Relaxed crystal structures

K2LiScH6 (Fm-3m), relaxed in r2SCAN:
{"group": "Fm-3m", "cell": {"a": 8.228}, "sites": [["K", "8c", 0.25, 0.25, 0.25], ["Li", "4b", 0.5, 0.5, 0.5], ["Sc", "4a", 0, 0, 0], ["H", "24e", 0.2424, 0, 0]]}

Cs2KInH6 (Fm-3m), relaxed in r2SCAN:
{"group": "Fm-3m", "cell": {"a": 9.162}, "sites": [["Cs", "8c", 0.25, 0.25, 0.25], ["K", "4b", 0.5, 0.5, 0.5], ["In", "4a", 0, 0, 0], ["H", "24e", 0.214, 0, 0]]}

Rb2KInH6 (Fm-3m), relaxed in r2SCAN:
{"group": "Fm-3m", "cell": {"a": 8.98}, "sites": [["Rb", "8c", 0.25, 0.25, 0.25], ["K", "4b", 0.5, 0.5, 0.5], ["In", "4a", 0, 0, 0], ["H", "24e", 0.2176, 0, 0]]}

Cs2LiInH6 (R-3m), relaxed in r2SCAN:
{"group": "R-3m", "cell": {"a": 6.246, "c": 29.637}, "sites": [["Cs", "6c", 0, 0, 0.1275], ["Cs", "6c", 0, 0, 0.2867], ["Li", "6c", 0, 0, 0.4093], ["In", "3a", 0, 0, 0], ["In", "3b", 0, 0, 0.5], ["H", "18h", 0.1407, 0.8593, 0.4589], ["H", "18h", 0.1519, 0.8481, 0.0379]]}

Cs2NaInH6 (R-3m), relaxed in r2SCAN:
{"group": "R-3m", "cell": {"a": 6.342, "c": 30.931}, "sites": [["Cs", "6c", 0, 0, 0.1281], ["Cs", "6c", 0, 0, 0.2846], ["Na", "6c", 0, 0, 0.4043], ["In", "3a", 0, 0, 0], ["In", "3b", 0, 0, 0.5], ["H", "18h", 0.1436, 0.8564, 0.4621], ["H", "18h", 0.1475, 0.8525, 0.0362]]}

CsCdH3 (Pnma), relaxed in r2SCAN:
{"group": "Pnma", "cell": {"a": 5.351, "b": 6.284, "c": 13.344}, "sites": [["Cs", "4c", 0.2615, 0.25, 0.112], ["Cd", "4c", 0.6964, 0.25, 0.6743], ["H", "4c", 0.8364, 0.25, 0.8034], ["H", "8d", 0.7456, 0.0026, 0.6119]]}

Cs2NaInH6 (P-3m1), relaxed in r2SCAN:
{"group": "P-3m1", "cell": {"a": 6.316, "c": 15.413}, "sites": [["Cs", "2c", 0, 0, 0.2526], ["Cs", "2d", "1/3", "2/3", 0.0976], ["Cs", "2d", "1/3", "2/3", 0.411], ["Na", "1b", 0, 0, 0.5], ["Na", "2d", "1/3", "2/3", 0.854], ["In", "1a", 0, 0, 0], ["In", "2d", "1/3", "2/3", 0.6606], ["H", "6i", 0.8521, 0.1479, 0.0727], ["H", "6i", 0.5235, 0.4765, 0.2608], ["H", "6i", 0.8153, 0.1847, 0.4105]]}
